Relaxed structures from a DFT study of atomic C adsorbed on Mo/N-terminated β-Mo2N(001)

They can include metastable forms and reference structures, such as a clean host or a free molecule. Learned potentials proposed many of the starting structures, and made any amorphous part.

A slab (CMo72N36), relaxed in rev-vdW-DF2 with the first 72 atoms held:
109
Lattice="12.0037 0 0 -3.0009 9.0027 0 0 0 25" pbc="T T F"
Mo 1.511 1.5 6
Mo 7.512 1.5 6
Mo -1.49 4.501 6
Mo 4.511 4.501 6
Mo 1.51 7.502 6
Mo 7.512 7.502 6
N 0.01 0 6.094
N 6.012 0 6.094
N 3.011 3.001 6.094
N 9.013 3.001 6.094
N 0.01 6.002 6.094
N 6.012 6.002 6.094
Mo 4.511 1.5 6.188
Mo 10.513 1.5 6.188
Mo 1.511 4.501 6.188
Mo 7.512 4.501 6.188
Mo -1.49 7.502 6.188
Mo 4.511 7.502 6.188
Mo 3.011 0 7.997
Mo 9.013 0 7.997
Mo 0.01 3.001 7.997
Mo 6.012 3.001 7.997
Mo 3.011 6.002 7.997
Mo 9.013 6.002 7.997
N 1.511 1.5 8.091
N 7.512 1.5 8.091
N -1.49 4.501 8.091
N 4.511 4.501 8.091
N 1.51 7.502 8.091
N 7.512 7.502 8.091
Mo 0.01 0 8.185
Mo 6.012 0 8.185
Mo 3.011 3.001 8.185
Mo 9.013 3.001 8.185
Mo 0.01 6.002 8.185
Mo 6.012 6.002 8.185
Mo 4.511 1.5 9.993
Mo 10.513 1.5 9.993
Mo 1.511 4.501 9.993
Mo 7.512 4.501 9.993
Mo -1.49 7.502 9.993
Mo 4.511 7.502 9.993
N 3.011 0 10.088
N 9.013 0 10.088
N 0.01 3.001 10.088
N 6.012 3.001 10.088
N 3.011 6.002 10.088
N 9.013 6.002 10.088
Mo 1.511 1.5 10.182
Mo 7.512 1.5 10.182
Mo -1.49 4.501 10.182
Mo 4.511 4.501 10.182
Mo 1.51 7.502 10.182
Mo 7.512 7.502 10.182
Mo 0.01 0 11.99
Mo 6.012 0 11.99
Mo 3.011 3.001 11.99
Mo 9.013 3.001 11.99
Mo 0.01 6.002 11.99
Mo 6.012 6.002 11.99
N 4.511 1.5 12.084
N 10.513 1.5 12.084
N 1.511 4.501 12.084
N 7.512 4.501 12.084
N -1.49 7.502 12.084
N 4.511 7.502 12.084
Mo 3.011 0 12.178
Mo 9.013 0 12.178
Mo 0.01 3.001 12.178
Mo 6.012 3.001 12.178
Mo 3.011 6.002 12.178
Mo 9.013 6.002 12.178
N 6.009 0.004 14.058
N 3.014 2.996 14.058
N 8.998 3.01 14.067
N 0.026 5.977 14.055
N 5.997 6.025 14.055
N -2.975 8.993 14.067
Mo 1.51 1.494 14.158
Mo 7.513 1.506 14.159
Mo 10.514 1.5 14.202
Mo -1.491 4.486 14.163
Mo 4.5 4.508 14.16
Mo 7.499 4.527 14.242
Mo -1.476 7.475 14.242
Mo 1.523 7.493 14.16
Mo 7.514 7.516 14.163
Mo 4.512 1.5 14.268
Mo 1.549 4.527 14.256
Mo 4.474 7.476 14.256
Mo 6.016 3.015 15.992
Mo 3.011 6.001 15.992
Mo 9.013 6.001 15.994
Mo 0.006 8.988 15.992
Mo 9.05 0.046 16.096
Mo 11.935 0.062 16.083
Mo 9.092 2.937 16.084
Mo -0.026 2.953 16.096
Mo 3.029 3.011 16.056
Mo 0.013 6.021 16.05
Mo 6.008 5.983 16.05
Mo 2.993 8.992 16.056
N 1.574 1.489 16.294
N 7.449 1.51 16.294
N 4.503 4.512 16.343
N -1.483 4.558 16.308
N 7.505 7.445 16.308
N 1.52 7.49 16.342
C 10.514 1.5 16.602

A slab (CMo72N36), relaxed in rev-vdW-DF2 with the first 72 atoms held:
109
Lattice="12.0037 0 0 -3.0009 9.0027 0 0 0 25" pbc="T T F"
Mo 1.511 1.5 6
Mo 7.512 1.5 6
Mo -1.49 4.501 6
Mo 4.511 4.501 6
Mo 1.51 7.502 6
Mo 7.512 7.502 6
N 0.01 0 6.094
N 6.012 0 6.094
N 3.011 3.001 6.094
N 9.013 3.001 6.094
N 0.01 6.002 6.094
N 6.012 6.002 6.094
Mo 4.511 1.5 6.188
Mo 10.513 1.5 6.188
Mo 1.511 4.501 6.188
Mo 7.512 4.501 6.188
Mo -1.49 7.502 6.188
Mo 4.511 7.502 6.188
Mo 3.011 0 7.997
Mo 9.013 0 7.997
Mo 0.01 3.001 7.997
Mo 6.012 3.001 7.997
Mo 3.011 6.002 7.997
Mo 9.013 6.002 7.997
N 1.511 1.5 8.091
N 7.512 1.5 8.091
N -1.49 4.501 8.091
N 4.511 4.501 8.091
N 1.51 7.502 8.091
N 7.512 7.502 8.091
Mo 0.01 0 8.185
Mo 6.012 0 8.185
Mo 3.011 3.001 8.185
Mo 9.013 3.001 8.185
Mo 0.01 6.002 8.185
Mo 6.012 6.002 8.185
Mo 4.511 1.5 9.993
Mo 10.513 1.5 9.993
Mo 1.511 4.501 9.993
Mo 7.512 4.501 9.993
Mo -1.49 7.502 9.993
Mo 4.511 7.502 9.993
N 3.011 0 10.088
N 9.013 0 10.088
N 0.01 3.001 10.088
N 6.012 3.001 10.088
N 3.011 6.002 10.088
N 9.013 6.002 10.088
Mo 1.511 1.5 10.182
Mo 7.512 1.5 10.182
Mo -1.49 4.501 10.182
Mo 4.511 4.501 10.182
Mo 1.51 7.502 10.182
Mo 7.512 7.502 10.182
Mo 0.01 0 11.99
Mo 6.012 0 11.99
Mo 3.011 3.001 11.99
Mo 9.013 3.001 11.99
Mo 0.01 6.002 11.99
Mo 6.012 6.002 11.99
N 4.511 1.5 12.084
N 10.513 1.5 12.084
N 1.511 4.501 12.084
N 7.512 4.501 12.084
N -1.49 7.502 12.084
N 4.511 7.502 12.084
Mo 3.011 0 12.178
Mo 9.013 0 12.178
Mo 0.01 3.001 12.178
Mo 6.012 3.001 12.178
Mo 3.011 6.002 12.178
Mo 9.013 6.002 12.178
N 3.007 8.999 14.047
N 0.02 0.008 14.051
Mo 1.551 1.471 14.114
Mo 7.531 1.48 14.145
N 3.019 3.009 14.052
N 9.016 2.998 14.075
N -0.005 5.984 14.072
N 6.016 6.009 14.062
Mo 1.513 7.511 14.137
Mo 7.485 7.526 14.144
Mo -1.465 4.472 14.214
Mo 4.52 4.495 14.154
Mo 4.503 1.498 14.26
Mo 10.502 1.489 14.272
Mo 1.497 4.511 14.264
Mo 7.529 4.499 14.269
Mo -1.466 7.52 14.262
Mo 4.519 7.513 14.263
Mo 9.009 6.019 15.947
Mo 3.019 0.011 15.981
Mo 6.008 0.015 16.047
Mo -0.033 2.973 16.029
Mo 2.985 3.014 16.045
Mo 6.005 3.003 15.964
Mo 3.013 6.009 15.961
Mo -2.985 8.972 16.041
Mo 6.005 8.988 15.976
Mo 8.963 2.99 16.114
Mo 0.02 6.05 16.073
Mo 6.008 6 16.056
N 1.506 1.491 16.303
N 7.501 1.493 16.325
N 4.504 4.497 16.32
N 1.537 7.526 16.323
N 7.499 7.51 16.33
C -1.451 4.643 16.66
N 10.513 3.485 17.378
